Relaxed structures from a DFT study of an O vacancy holding one H in amorphous In-Ga oxide (In:Ga = 1:5)

They can include metastable forms and reference structures, such as a clean host or a free molecule. Learned potentials proposed many of the starting structures, and made any amorphous part.

A periodic cell (Ga60HIn12O107, charge -1), relaxed in HSE06:
180
Lattice="13.1346 0 0 0 13.1346 0 0 0 13.1346" pbc="T T T"
O 9.367 1.89 0.211
O 6.622 9.621 0.164
Ga 0.557 6.5 0.413
O 1.106 12.634 0.43
Ga 2.165 9.434 0.533
Ga 10.445 7.541 0.713
O 9.364 9.071 0.713
O 11.685 10.949 0.685
O 7.787 4.558 1.025
Ga 0.103 3.305 1.093
O 8.735 11.552 1.051
Ga 3.229 2.11 1.219
O 4.463 7.556 1.162
O 1.776 7.714 1.184
O 6.908 0.661 1.361
O 0.127 5.119 1.557
In 6.499 2.917 1.664
O 3.526 0.357 1.827
Ga 10.23 2.16 1.794
O 11.992 2.241 1.787
Ga 5.242 12.816 1.801
O 1.601 2.547 1.935
In 5.588 9.098 1.934
O 4.448 3.181 2.036
Ga 2.022 12.406 1.967
O 9.965 6.382 2.072
O 2.303 10.54 2.089
O 11.66 8.248 2.198
Ga 8.271 12.861 2.224
Ga 8.633 10.136 2.302
Ga 11.768 10.08 2.315
O 5.396 11.08 2.424
Ga 8.768 5.081 2.465
Ga 3.168 7.276 2.555
O 9.567 0.798 2.947
O 9.778 3.623 2.898
O 2.7 5.525 2.925
O 7.499 8.779 2.882
O 10.212 10.449 3.252
O 13.02 10.586 3.437
O 1.35 0.059 3.487
Ga 3.85 4.163 3.516
Ga 10.944 7.178 3.493
O 4.454 8.326 3.508
O 7.862 11.564 3.521
In 0.749 5.276 3.603
Ga 1.508 9.866 3.646
O 5.62 0.18 3.65
Ga 1.291 1.976 3.696
O 6.852 3.065 3.676
O 7.804 5.845 3.842
O 1.83 8.067 3.87
O 11.914 5.808 4.149
Ga 6.119 11.578 4.141
O 0.094 3.358 4.204
Ga 7.965 7.671 4.32
O 2.851 2.838 4.353
O 4.975 5.174 4.45
In 11.12 3.901 4.473
O 9.758 7.921 4.64
Ga 6.641 4.629 4.681
Ga 9.828 0.821 4.814
In 6.327 1.445 5.11
O 11.235 1.907 5.148
Ga 10.221 10.691 5.064
Ga 4.973 8.635 5.222
O 5.015 10.505 5.269
O 1.802 10.674 5.286
Ga 1.497 12.562 5.273
O 8.351 1.655 5.546
O 1.19 5.922 5.534
O 1.157 1.359 5.604
Ga 2.04 7.534 5.647
O 6.646 7.909 5.576
O 9.827 12.375 5.691
O 9.676 4.459 5.913
O 11.577 9.676 5.887
O 3.257 13.101 5.88
Ga 3.099 1.952 5.996
O 6.42 12.453 6.012
Ga 12.807 2.321 6.122
O 4.87 2.354 6.183
O 3.765 7.691 6.202
O 8.934 9.94 6.197
O 13.062 12.076 6.246
O 7.051 4.163 6.447
Ga 0.185 10.168 6.389
Ga 4.604 11.969 6.422
Ga 8.599 3.134 6.616
Ga 10.298 8.494 6.666
O 12.239 3.986 6.763
Ga 12.964 5.756 6.794
O 1.101 8.543 6.841
O 11.486 6.846 6.868
O 8.987 7.176 7.032
In 8.167 11.736 7.038
Ga 10.069 5.712 7.205
O 2.234 2.866 7.497
O 3.786 5.253 7.463
In 7.176 7.732 7.655
O 12.495 1.526 7.792
In 5.372 3.901 7.79
Ga 4.23 7.033 7.936
Ga 12.847 12.853 7.873
O 5.381 8.658 8.004
O 6.798 1.143 8.124
O 9.431 2.41 8.078
O 4.362 11.427 8.149
Ga 2.252 4.627 8.215
O 0.817 5.698 8.261
O 0.106 10.176 8.332
O 1.422 12.925 8.516
O 5.891 6.189 8.65
O 10.345 9.229 8.554
In 11.396 3.055 8.73
Ga 1.443 8.837 8.725
O 7.342 10.552 8.727
O 3.701 0.785 8.788
Ga 2.04 1.554 8.791
O 10.171 4.9 8.829
O 8.874 12.613 8.801
Ga 5.55 10.228 8.9
Ga 8.352 1.247 9.018
O 2.821 7.524 8.974
O 11.565 12.162 8.974
Ga 5.311 1.658 9.068
Ga 11.678 10.325 9.229
Ga 2.896 12.041 9.279
O 8.1 7.38 9.576
O 2.505 10.165 9.659
Ga 9.61 8.312 9.992
O 2.353 4.741 10.089
O 1.18 2.208 10.214
O 12.315 4.266 10.231
O 0.673 7.936 10.217
Ga 8.292 11.419 10.159
Ga 6.722 6.398 10.289
O 10.988 1.748 10.487
Ga 10.902 5.4 10.455
Ga 2.012 6.574 10.496
Ga 11.197 13.069 10.548
H 4.61 3.479 10.559
O 10.965 7.215 10.585
O 5.113 10.129 10.666
O 5.495 0.909 10.767
O 8.285 1.736 10.804
Ga 0.856 3.985 11.023
O 11.572 9.883 11.028
O 2.701 12.647 11.032
Ga 3.426 9.384 11.053
O 7.054 4.838 11.2
O 8.741 9.524 11.175
O 9.79 12.111 11.194
Ga 12.502 8.337 11.41
O 3.31 7.571 11.507
O 7.165 11.894 11.517
O 12.701 12.721 11.532
Ga 9.757 2.478 11.664
O 9.865 4.366 11.731
O 6.238 7.45 11.745
Ga 4.091 0.397 11.79
Ga 5.394 3.892 11.794
In 1.155 0.969 11.924
O 1.033 5.758 11.954
In 7.059 0.77 12.216
Ga 5.741 10.885 12.257
Ga 7.773 8.431 12.449
O 0.451 2.92 12.51
Ga 8.333 5.145 12.493
O 0.752 9.731 12.522
O 3.109 1.741 12.582
Ga 4.63 6.865 12.623
O 8.884 6.906 12.662
In 9.963 10.733 12.667
Ga 13.128 11.39 12.745
O 6.164 2.576 12.837
O 3.658 9.984 12.781
O 4.646 5.116 12.861
O 12.097 7.36 12.942
O 5.102 12.481 13.002

A periodic cell (Ga60HIn12O107, charge +1), relaxed in r2SCAN:
180
Lattice="13.1346 0 0 0 13.1346 0 0 0 13.1346" pbc="T T T"
O 6.606 9.632 0.005
O 9.391 1.736 0.189
Ga 0.586 6.557 0.406
O 1.105 12.669 0.478
Ga 2.203 9.499 0.579
Ga 10.453 7.541 0.662
O 9.412 9.063 0.685
O 11.688 10.957 0.713
O 7.658 4.587 0.891
O 8.659 11.546 1.007
O 4.59 7.219 1.099
Ga 0.095 3.385 1.172
O 1.852 7.737 1.184
Ga 3.218 2.201 1.318
O 6.99 0.626 1.519
O 0.259 5.198 1.609
In 6.515 2.882 1.726
In 5.514 9.039 1.706
Ga 10.13 2.124 1.812
Ga 5.25 12.856 1.807
O 3.539 0.416 1.85
O 10.003 6.299 1.948
O 1.556 2.561 2.024
Ga 2.043 12.441 2.01
O 11.813 2.703 2.086
O 4.466 3.3 2.093
O 2.317 10.572 2.139
O 11.676 8.2 2.169
Ga 8.604 10.05 2.195
Ga 8.714 5.098 2.284
Ga 11.749 10.039 2.328
O 5.418 11.068 2.287
Ga 8.326 12.752 2.35
Ga 3.19 7.206 2.496
O 7.424 8.725 2.721
O 9.439 3.526 2.877
O 9.674 0.692 2.974
O 2.807 5.507 3.122
O 10.149 10.411 3.21
Ga 10.918 7.116 3.433
O 4.411 8.361 3.361
O 1.331 0.066 3.52
O 12.984 10.523 3.488
O 7.842 11.458 3.597
O 5.567 0.128 3.707
O 6.77 2.949 3.748
Ga 3.921 4.131 3.699
In 0.762 5.328 3.681
O 7.747 5.842 3.689
Ga 1.488 9.816 3.657
Ga 1.327 1.978 3.796
O 1.79 8.004 3.875
O 11.846 5.719 4.09
Ga 6.054 11.503 4.056
In 11.124 3.752 4.182
Ga 7.917 7.673 4.188
O 2.948 2.745 4.443
O 0.163 3.37 4.356
O 9.705 7.94 4.509
Ga 6.859 4.553 4.648
Ga 9.902 0.7 4.861
O 5.077 4.908 4.889
Ga 10.065 10.488 5.041
Ga 4.943 8.631 5.095
In 6.302 1.368 5.222
O 11.258 1.864 5.156
O 4.997 10.498 5.23
O 1.79 10.637 5.298
Ga 1.466 12.521 5.288
O 6.628 7.949 5.458
O 8.378 1.495 5.58
O 1.139 5.924 5.621
O 1.159 1.321 5.675
Ga 2.009 7.532 5.677
O 9.832 12.22 5.69
O 9.765 4.318 5.831
O 11.506 9.604 5.899
O 3.233 13.052 5.895
Ga 3.056 1.857 6.114
O 3.755 7.758 6.146
O 6.348 12.49 6.138
Ga 12.81 2.341 6.168
O 8.742 9.857 6.267
O 13.034 12.042 6.268
O 4.845 2.272 6.427
O 7.201 4.084 6.415
Ga 0.143 10.145 6.379
Ga 4.562 11.915 6.438
Ga 8.713 2.996 6.613
Ga 10.456 8.328 6.751
Ga 12.988 5.695 6.934
O 11.489 6.739 6.897
O 1.063 8.539 6.88
O 12.305 3.943 6.963
O 9.01 7.138 6.952
In 8.145 11.783 7
In 5.232 4.322 7.102
Ga 10.019 5.599 7.14
O 3.508 5.406 7.316
In 7.442 8.364 7.442
O 2.188 2.861 7.562
O 12.547 1.465 7.834
Ga 4.229 7.115 7.898
Ga 12.83 12.783 7.92
O 5.444 8.632 7.966
O 9.503 2.293 8.102
O 6.778 1.554 8.16
O 4.308 11.391 8.177
Ga 2.203 4.604 8.292
O 0.066 10.204 8.344
O 0.823 5.772 8.422
O 5.717 6.028 8.493
O 10.333 9.175 8.546
O 1.383 12.875 8.649
O 3.667 0.804 8.695
O 7.32 10.445 8.661
Ga 1.949 1.526 8.84
Ga 5.138 1.863 8.819
In 11.433 3 8.771
H 4.863 3.485 8.807
O 10.111 4.847 8.809
Ga 1.435 8.891 8.757
O 8.681 12.642 8.816
Ga 5.492 10.18 8.902
O 2.876 7.637 9.023
O 11.465 12.147 8.993
Ga 8.294 1.302 9.091
Ga 11.637 10.313 9.249
O 7.979 7.437 9.426
Ga 2.9 12.031 9.364
O 2.445 10.203 9.793
Ga 9.522 8.251 9.949
Ga 6.651 6.296 10.023
O 2.379 4.699 10.143
Ga 8.238 11.371 10.144
O 0.648 7.943 10.204
O 1.163 2.208 10.299
O 12.296 4.249 10.276
Ga 10.858 5.352 10.423
O 10.985 1.725 10.533
Ga 1.976 6.554 10.45
O 10.894 7.176 10.547
Ga 11.177 13.044 10.597
O 5.168 1.935 10.73
O 5.083 10.073 10.664
O 8.235 1.731 10.885
O 7.05 4.701 10.978
O 11.534 9.852 11.05
Ga 0.836 3.983 11.101
Ga 3.417 9.3 11.098
O 8.678 9.538 11.091
O 2.906 12.796 11.066
O 9.701 12.133 11.229
Ga 12.397 8.233 11.312
O 6.984 12.004 11.332
Ga 5.594 3.561 11.638
O 6.165 7.277 11.574
O 3.231 7.515 11.579
O 12.705 12.699 11.552
Ga 9.753 2.485 11.665
O 9.823 4.358 11.743
Ga 4.19 0.739 11.794
In 1.169 0.976 12.002
O 1.004 5.757 11.955
Ga 7.603 8.373 12.221
Ga 5.62 10.962 12.227
O 4.511 4.833 12.264
Ga 8.233 5.169 12.351
In 7.369 0.627 12.477
Ga 4.601 6.61 12.494
O 8.787 6.931 12.54
O 0.845 9.788 12.544
O 0.331 2.909 12.595
In 9.996 10.686 12.64
O 3.062 1.894 12.677
Ga 0.012 11.391 12.791
O 6.261 2.406 12.919
O 12.097 7.349 12.903
O 3.788 9.945 12.86
O 5.189 12.695 12.936

A periodic cell (Ga60HIn12O107, charge +1), relaxed in HSE06:
180
Lattice="13.1346 0 0 0 13.1346 0 0 0 13.1346" pbc="T T T"
O 9.393 1.739 0.193
Ga 0.595 6.556 0.402
O 1.095 12.7 0.494
Ga 2.206 9.513 0.592
Ga 10.466 7.548 0.673
O 9.434 9.066 0.692
O 11.688 10.955 0.726
O 7.667 4.579 0.891
O 8.679 11.532 1.015
O 4.583 7.238 1.091
Ga 0.097 3.381 1.166
O 1.853 7.744 1.183
Ga 3.212 2.197 1.322
O 6.98 0.615 1.501
O 0.271 5.193 1.601
In 6.498 2.895 1.719
In 5.526 9.033 1.705
Ga 10.136 2.116 1.813
Ga 5.247 12.848 1.796
O 3.544 0.417 1.854
O 10.001 6.297 1.939
O 1.555 2.562 2.025
Ga 2.039 12.459 2.016
O 11.82 2.684 2.061
O 4.457 3.298 2.097
O 2.302 10.593 2.145
O 11.666 8.201 2.178
Ga 8.615 10.045 2.201
Ga 8.721 5.091 2.28
Ga 11.733 10.039 2.343
O 5.404 11.061 2.274
Ga 8.317 12.747 2.333
Ga 3.191 7.219 2.5
O 7.425 8.725 2.707
O 9.467 3.533 2.871
O 9.65 0.693 2.972
O 2.796 5.52 3.121
O 10.141 10.4 3.239
Ga 10.905 7.109 3.431
O 4.439 8.35 3.359
O 1.332 0.076 3.529
O 12.971 10.503 3.503
O 7.826 11.456 3.575
O 5.574 0.116 3.699
O 6.78 2.944 3.726
Ga 3.902 4.138 3.692
In 0.753 5.314 3.669
O 7.737 5.831 3.673
Ga 1.487 9.836 3.662
Ga 1.317 1.985 3.798
O 1.825 8.037 3.876
Ga 6.044 11.49 4.033
O 11.84 5.71 4.069
In 11.12 3.753 4.191
Ga 7.906 7.662 4.165
O 0.147 3.372 4.337
O 2.93 2.758 4.444
O 9.685 7.927 4.49
Ga 6.849 4.544 4.63
Ga 9.882 0.698 4.856
O 5.074 4.894 4.872
O 11.245 1.859 5.137
Ga 4.951 8.631 5.095
Ga 10.041 10.476 5.07
In 6.3 1.361 5.198
O 5.01 10.503 5.231
O 1.781 10.656 5.298
Ga 1.464 12.535 5.298
O 6.639 7.955 5.451
O 8.366 1.507 5.574
O 1.128 5.948 5.59
O 1.151 1.333 5.675
Ga 2.016 7.543 5.67
O 9.802 12.222 5.685
O 9.764 4.316 5.837
O 11.494 9.608 5.927
O 3.23 13.062 5.904
Ga 3.061 1.866 6.108
O 3.763 7.762 6.148
Ga 12.783 2.312 6.164
O 6.339 12.511 6.158
O 8.705 9.888 6.29
O 13.042 12.046 6.289
O 4.857 2.276 6.389
O 7.198 4.097 6.399
Ga 0.145 10.155 6.386
Ga 4.563 11.924 6.439
Ga 8.699 3.001 6.614
Ga 10.52 8.315 6.815
O 12.305 3.922 6.947
Ga 13.004 5.663 6.913
O 11.512 6.716 6.899
O 1.076 8.554 6.871
O 9.051 7.166 6.974
In 8.126 11.802 7.011
In 5.238 4.307 7.093
Ga 10.025 5.601 7.133
O 3.524 5.392 7.304
In 7.465 8.383 7.421
O 2.222 2.842 7.579
O 12.51 1.455 7.827
Ga 4.239 7.104 7.894
Ga 12.842 12.789 7.936
O 5.475 8.615 7.975
O 9.497 2.305 8.1
O 6.788 1.595 8.182
O 4.301 11.368 8.167
Ga 2.226 4.596 8.291
O 0.067 10.184 8.349
O 0.831 5.735 8.396
O 5.703 6.005 8.505
O 10.358 9.168 8.571
O 1.402 12.883 8.642
O 3.703 0.789 8.709
O 7.313 10.466 8.682
Ga 5.151 1.867 8.843
In 11.427 2.995 8.762
H 4.84 3.482 8.794
O 10.12 4.842 8.796
Ga 1.439 8.876 8.753
O 8.672 12.653 8.819
Ga 1.999 1.517 8.864
Ga 5.492 10.169 8.902
O 2.869 7.614 9.003
O 11.495 12.141 9.018
Ga 8.303 1.312 9.096
Ga 11.656 10.313 9.275
O 7.977 7.44 9.414
Ga 2.901 12.011 9.363
O 2.448 10.188 9.789
Ga 6.651 6.301 10.014
Ga 9.514 8.247 9.957
O 2.374 4.705 10.14
O 0.647 7.928 10.199
Ga 8.236 11.382 10.152
O 1.185 2.203 10.303
O 12.289 4.233 10.27
Ga 10.847 5.328 10.416
O 10.966 1.72 10.529
Ga 1.987 6.556 10.452
O 10.877 7.151 10.546
Ga 11.18 13.045 10.609
O 5.157 1.951 10.747
O 5.068 10.101 10.662
O 8.236 1.722 10.893
O 7.04 4.714 10.988
Ga 0.834 3.985 11.091
Ga 3.411 9.319 11.116
O 8.675 9.528 11.095
O 11.538 9.82 11.058
O 2.895 12.802 11.052
O 9.723 12.097 11.218
Ga 12.375 8.188 11.288
O 7.003 12.011 11.359
Ga 5.588 3.577 11.647
O 6.158 7.282 11.559
O 3.24 7.526 11.563
O 12.697 12.714 11.58
Ga 9.748 2.481 11.673
O 9.808 4.352 11.732
Ga 4.173 0.738 11.789
O 1.004 5.761 11.948
In 1.16 0.987 12.008
Ga 7.593 8.369 12.208
Ga 5.628 10.965 12.227
O 4.515 4.848 12.277
Ga 8.23 5.175 12.353
In 7.345 0.647 12.473
Ga 4.6 6.624 12.49
O 8.771 6.935 12.543
O 0.342 2.917 12.588
O 0.87 9.832 12.557
In 10.004 10.678 12.648
O 3.055 1.88 12.687
Ga 0.014 11.41 12.82
O 6.261 2.42 12.923
O 12.104 7.35 12.905
O 3.787 9.948 12.867
O 5.177 12.695 12.923
O 6.598 9.623 13.131

A periodic cell (Ga60HIn12O107, charge +1), relaxed in r2SCAN:
180
Lattice="13.1346 0 0 0 13.1346 0 0 0 13.1346" pbc="T T T"
O 6.627 9.545 0.134
O 9.41 1.777 0.192
Ga 0.575 6.458 0.373
O 1.008 12.587 0.451
Ga 2.101 9.404 0.572
Ga 10.475 7.525 0.665
O 9.341 9.025 0.713
O 11.592 10.944 0.666
O 7.694 4.571 0.922
O 8.64 11.53 1.038
O 4.575 7.178 1.096
Ga 3.179 2.087 1.219
Ga 0.076 3.344 1.194
O 1.811 7.649 1.177
O 6.874 0.663 1.396
In 6.437 2.911 1.583
O 0.195 5.152 1.602
O 3.469 0.324 1.804
Ga 10.114 2.144 1.818
In 5.447 9.016 1.764
Ga 5.182 12.753 1.836
O 4.382 3.257 1.935
O 1.534 2.464 1.962
O 10.053 6.268 1.973
Ga 1.951 12.373 1.985
O 11.816 2.661 2.126
O 11.654 8.241 2.136
O 2.204 10.5 2.115
Ga 8.572 10.074 2.249
Ga 8.732 5.094 2.33
Ga 11.691 10.083 2.317
Ga 8.24 12.819 2.263
O 5.324 10.994 2.417
Ga 3.185 7.146 2.481
O 7.362 8.778 2.79
O 9.611 0.707 2.94
O 9.472 3.535 2.921
O 2.693 5.449 2.979
O 10.124 10.465 3.237
Ga 10.911 7.169 3.429
O 4.349 8.32 3.41
O 1.319 0.04 3.512
Ga 3.876 4.114 3.545
O 12.928 10.475 3.522
O 6.718 3.014 3.62
O 7.807 11.55 3.569
O 5.521 0.105 3.675
In 0.754 5.414 3.723
O 7.776 5.864 3.702
Ga 1.434 9.761 3.663
Ga 1.331 1.97 3.766
O 1.738 7.938 3.911
In 11.19 3.799 4.127
O 11.881 5.816 4.147
Ga 6.049 11.491 4.099
Ga 7.916 7.676 4.188
O 0.187 3.405 4.337
O 2.963 2.718 4.355
O 9.686 8.057 4.428
O 4.982 5.152 4.493
Ga 6.681 4.635 4.552
Ga 9.902 0.689 4.812
In 6.284 1.446 5.054
Ga 4.98 8.598 5.122
Ga 10.023 10.41 5.077
O 11.223 1.906 5.157
O 5.079 10.48 5.344
O 1.809 10.631 5.272
Ga 1.51 12.539 5.278
O 8.364 1.518 5.523
O 6.659 7.909 5.506
O 1.173 1.35 5.643
O 1.271 5.863 5.731
Ga 2.072 7.521 5.711
O 9.857 12.221 5.674
O 9.887 4.427 5.791
O 11.517 9.603 5.954
O 3.25 13.091 5.95
Ga 3.13 1.924 6.064
Ga 12.812 2.348 6.14
O 6.327 12.631 6.143
O 3.82 7.704 6.202
O 13.064 12.06 6.222
O 4.904 2.399 6.274
O 7.24 4.153 6.261
O 8.61 9.981 6.264
Ga 8.787 3.093 6.399
Ga 0.175 10.174 6.361
Ga 4.602 11.969 6.48
O 9.214 7.236 6.928
O 1.071 8.536 6.862
In 8.134 11.916 6.945
O 12.365 3.949 6.991
Ga 10.733 8.308 6.982
Ga 0.02 5.628 7.071
O 11.686 6.712 7.112
Ga 10.124 5.637 7.159
O 3.867 5.17 7.36
In 7.575 8.433 7.417
O 2.244 2.837 7.54
In 5.61 4.018 7.542
O 12.536 1.486 7.813
Ga 4.386 7.007 7.911
Ga 12.861 12.816 7.857
O 9.431 2.424 7.988
O 5.567 8.58 8.075
O 4.357 11.429 8.218
Ga 2.466 4.528 8.275
O 0.117 10.23 8.329
O 6.508 2.311 8.511
O 1.022 5.574 8.576
O 10.395 9.241 8.611
O 1.438 12.903 8.562
In 11.395 3.026 8.739
O 5.819 5.934 8.662
Ga 1.495 8.885 8.709
O 7.359 10.559 8.725
O 8.338 12.967 8.741
Ga 1.965 1.546 8.845
O 10.119 4.881 8.827
O 2.881 7.506 8.872
Ga 5.538 10.181 8.943
O 11.467 12.185 8.886
O 3.695 0.948 8.975
Ga 8.142 1.65 9.034
Ga 11.71 10.381 9.284
O 8.088 7.485 9.362
Ga 2.899 12.017 9.355
Ga 5.067 1.941 9.71
O 2.521 10.142 9.722
Ga 9.585 8.294 10.027
Ga 6.789 6.425 10.11
O 0.648 7.95 10.136
Ga 8.191 11.635 10.058
O 12.291 4.278 10.239
O 2.614 4.671 10.212
O 1.139 2.25 10.286
Ga 1.948 6.571 10.332
Ga 10.874 5.409 10.44
O 10.995 1.761 10.484
Ga 11.189 13.089 10.489
O 10.978 7.224 10.554
O 5.1 10.147 10.717
O 5.526 0.56 10.857
O 8.262 1.817 10.863
H 3.394 4.714 10.92
O 7.159 4.82 11.019
O 9.778 12.056 11.005
Ga 0.741 3.942 11.125
Ga 3.428 9.359 11.14
O 11.618 9.934 11.072
O 2.651 12.561 11.114
O 8.733 9.439 11.218
Ga 5.577 3.713 11.345
Ga 12.534 8.36 11.403
O 3.232 7.539 11.461
O 12.673 12.691 11.483
O 7.299 11.853 11.632
Ga 9.788 2.486 11.68
O 6.261 7.35 11.668
O 9.911 4.353 11.763
Ga 4.062 0.239 11.918
O 4.402 4.99 11.941
O 1.048 5.697 11.881
In 1.121 0.925 11.968
In 7.114 0.744 12.298
Ga 5.848 10.865 12.261
Ga 8.325 5.122 12.407
Ga 4.61 6.729 12.442
Ga 7.772 8.345 12.442
O 0.735 9.693 12.511
O 3.094 1.689 12.573
O 0.302 2.86 12.606
O 8.919 6.859 12.603
In 9.847 10.732 12.608
O 6.145 2.582 12.732
Ga 13.038 11.338 12.712
O 12.136 7.316 12.889
O 3.695 9.812 12.924
O 5.084 12.342 13.092

A periodic cell (Ga60HIn12O107, charge +1), relaxed in HSE06:
180
Lattice="13.1346 0 0 0 13.1346 0 0 0 13.1346" pbc="T T T"
O 6.616 9.534 0.126
O 9.43 1.782 0.189
Ga 0.578 6.448 0.371
O 1.004 12.598 0.461
Ga 2.088 9.406 0.57
Ga 10.474 7.524 0.666
O 9.351 9.027 0.717
O 11.575 10.947 0.674
O 7.7 4.559 0.92
O 8.653 11.518 1.041
O 4.566 7.202 1.091
Ga 3.176 2.073 1.229
Ga 0.08 3.331 1.197
O 1.808 7.648 1.171
O 6.867 0.651 1.38
In 6.426 2.916 1.579
O 0.215 5.136 1.595
O 3.473 0.314 1.813
Ga 10.122 2.137 1.817
In 5.471 9.005 1.777
Ga 5.181 12.737 1.83
O 4.376 3.246 1.94
O 1.537 2.459 1.971
O 10.052 6.261 1.965
Ga 1.947 12.377 1.991
O 11.82 2.651 2.121
O 11.64 8.239 2.14
O 2.191 10.506 2.111
Ga 8.233 12.812 2.248
Ga 8.735 5.087 2.322
Ga 8.581 10.069 2.253
Ga 11.675 10.077 2.322
O 5.325 10.982 2.414
Ga 3.182 7.161 2.484
O 7.376 8.769 2.784
O 9.594 0.708 2.936
O 9.491 3.538 2.91
O 2.69 5.464 2.99
O 10.117 10.441 3.265
Ga 10.909 7.153 3.421
O 4.378 8.305 3.412
O 1.325 0.044 3.521
Ga 3.863 4.115 3.538
O 12.922 10.474 3.509
O 6.723 3.002 3.604
O 7.8 11.545 3.55
O 5.535 0.096 3.669
In 0.755 5.386 3.718
O 7.764 5.853 3.683
Ga 1.428 9.778 3.661
Ga 1.329 1.968 3.775
O 1.769 7.969 3.907
In 11.189 3.793 4.123
O 11.888 5.795 4.113
Ga 6.049 11.484 4.088
Ga 7.919 7.66 4.177
O 0.18 3.398 4.329
O 2.954 2.727 4.364
O 9.685 8.01 4.435
Ga 6.678 4.619 4.535
O 4.984 5.129 4.483
Ga 9.883 0.7 4.806
In 6.285 1.439 5.04
O 11.215 1.906 5.145
Ga 4.987 8.599 5.126
Ga 10.026 10.433 5.102
O 5.079 10.486 5.338
O 1.792 10.646 5.267
Ga 1.507 12.548 5.287
O 8.354 1.539 5.513
O 6.673 7.925 5.499
O 1.167 1.357 5.65
O 1.257 5.885 5.709
Ga 2.077 7.531 5.702
O 9.827 12.238 5.676
O 9.891 4.425 5.79
O 11.516 9.615 5.967
O 3.25 13.097 5.955
Ga 3.14 1.927 6.065
Ga 12.795 2.337 6.137
O 6.329 12.631 6.144
O 7.236 4.16 6.248
O 3.826 7.702 6.201
O 13.073 12.064 6.245
O 4.918 2.394 6.259
O 8.619 9.991 6.291
Ga 8.779 3.105 6.396
Ga 0.179 10.18 6.374
Ga 4.605 11.973 6.477
O 9.225 7.241 6.948
O 1.092 8.551 6.858
O 12.368 3.941 6.986
Ga 10.742 8.309 6.987
In 8.12 11.917 6.958
Ga 0.022 5.619 7.057
Ga 10.135 5.642 7.146
O 11.694 6.711 7.084
O 3.882 5.165 7.369
In 7.581 8.425 7.409
In 5.616 4.021 7.527
O 2.271 2.829 7.554
O 12.503 1.486 7.806
Ga 4.392 7.01 7.91
Ga 12.865 12.83 7.871
O 9.411 2.449 7.99
O 5.582 8.591 8.066
O 4.357 11.428 8.213
Ga 2.472 4.531 8.269
O 0.119 10.213 8.335
O 6.496 2.338 8.527
O 1.026 5.565 8.556
O 10.413 9.229 8.618
O 1.442 12.919 8.567
In 11.384 3.028 8.732
O 5.826 5.943 8.652
Ga 1.499 8.875 8.711
O 7.355 10.592 8.74
O 8.333 12.988 8.733
O 10.142 4.886 8.811
Ga 1.992 1.55 8.865
O 2.883 7.498 8.87
Ga 5.543 10.187 8.942
O 11.493 12.181 8.911
O 3.709 0.945 8.988
Ga 8.13 1.668 9.034
Ga 11.718 10.375 9.29
Ga 2.894 12.012 9.35
O 8.087 7.499 9.362
Ga 5.066 1.945 9.729
O 2.529 10.137 9.711
Ga 9.591 8.294 10.03
Ga 6.792 6.431 10.102
Ga 8.183 11.672 10.059
O 12.284 4.262 10.239
O 2.62 4.686 10.201
O 0.659 7.948 10.151
O 1.16 2.253 10.3
Ga 1.959 6.574 10.341
Ga 10.873 5.403 10.434
O 10.975 1.755 10.473
Ga 11.186 13.087 10.503
O 10.97 7.212 10.567
O 5.103 10.15 10.714
O 5.516 0.566 10.878
O 8.258 1.809 10.865
H 3.387 4.711 10.894
O 7.153 4.834 11.023
O 9.779 12.041 11.002
Ga 0.725 3.935 11.133
Ga 3.431 9.362 11.133
O 11.614 9.921 11.069
O 2.642 12.566 11.102
O 8.742 9.424 11.233
Ga 5.572 3.729 11.357
Ga 12.542 8.365 11.415
O 3.245 7.542 11.451
O 12.66 12.705 11.512
O 7.296 11.872 11.635
Ga 9.784 2.486 11.676
O 9.895 4.351 11.744
O 6.262 7.349 11.661
Ga 4.051 0.223 11.923
O 1.05 5.686 11.878
In 1.119 0.924 11.972
O 4.404 5 11.955
In 7.098 0.758 12.294
Ga 5.857 10.865 12.255
Ga 8.321 5.124 12.407
Ga 4.613 6.736 12.443
Ga 7.767 8.339 12.436
O 0.708 9.705 12.531
O 3.086 1.664 12.591
O 0.304 2.85 12.611
O 8.907 6.857 12.621
In 9.843 10.723 12.608
O 6.152 2.594 12.737
Ga 13.026 11.353 12.74
O 12.142 7.315 12.895
O 3.66 9.82 12.904
O 5.068 12.322 13.091
